Relaxed surfaces of ScYTe2SeS (P1)

Miller indices refer to the conventional cell with roughly a = 4.2 Å, b = 5.6 Å, c = 7.6 Å, alpha = 70.2°, beta = 78.7°, gamma = 87.2°. A slab's termination, or an adsorbate's site, needn't be the most stable one. Unless it was free, the lattice is the bulk crystal's, which may come from another functional.

A (011) slab (3 S, 3 Sc, 3 Se, 6 Te and 3 Y atoms), relaxed in r2SCAN with the first 6 atoms held:
18
Lattice="4.1702 0 0 -1.2447 7.677 0 0 0 28.4061" pbc="T T F"
S -0.409 5.464 12.716
Te 2.87 1.193 12.987
Sc 1.735 4.095 13.401
Y -0.425 7.36 14.897
Te -0.345 2.599 15.213
Se 1.672 5.709 15.69
Te 1.025 6.832 7.673
S 3.531 3.144 7.783
Sc 1.451 1.979 8.585
Y -0.593 5.115 9.748
Te 3.323 0.158 10.068
Se 1.462 3.516 10.699
S -0.184 7.671 17.712
Te 3.25 3.628 18.159
Sc 1.909 6.36 18.53
Y 1.102 1.777 19.693
Te 0.205 4.78 20.437
Se 3.182 0.33 20.732

A (010) slab (3 S, 3 Sc, 3 Se, 6 Te and 3 Y atoms), relaxed in r2SCAN with the first 6 atoms held:
18
Lattice="4.1702 0 0 -1.5159 7.409 0 0 0 28.711" pbc="T T F"
Se -0.115 3.637 12.899
Te 1.354 0.382 13.089
Y 1.958 5.384 13.449
Sc 0.219 2.217 15.375
Te 0.794 7.295 15.674
S 2.245 3.684 15.811
Te 1.456 1.479 7.144
Se -0.088 5.043 7.787
Y 1.99 6.847 8.322
Te 1.986 1.898 9.825
Sc -0.083 4.179 10.214
S 2.016 5.625 10.719
Se 0.136 1.852 18.044
Te 0.224 5.961 18.58
Y 2.23 3.543 18.792
Sc 0.185 0.493 20.273
S 2.257 1.751 20.902
Te 1.263 5.463 21.127

A (001) slab (4 S, 4 Sc, 4 Se, 8 Te and 4 Y atoms), relaxed in r2SCAN with the first 10 atoms held:
24
Lattice="5.5585 0 0 -0.407 8.3305 0 0 0 29.311" pbc="T T F"
Se 1.008 1.848 12.012
Se 0.804 6.013 12.012
Sc 3.824 1.65 12.548
Sc 3.62 5.816 12.548
Te 4.763 3.779 14.655
Te 4.559 7.944 14.655
Te 2.316 0.44 15.028
Te 2.113 4.606 15.028
Y 3.34 2.544 17.187
Y 3.136 6.709 17.187
Te 2.009 3.973 7.373
Te 0.138 5.975 7.82
Te 0.29 1.838 7.853
Y 0.811 3.916 10.203
Y 0.738 8.088 10.193
S 3.486 7.987 10.879
S 3.641 3.804 11.024
S 0.352 6.599 17.613
S 0.556 2.468 18.099
Se 3.457 0.405 19.056
Se 3.231 4.622 19.066
Sc 0.72 0.125 19.283
Sc 0.43 4.811 19.314
Te 0.365 6.657 21.356
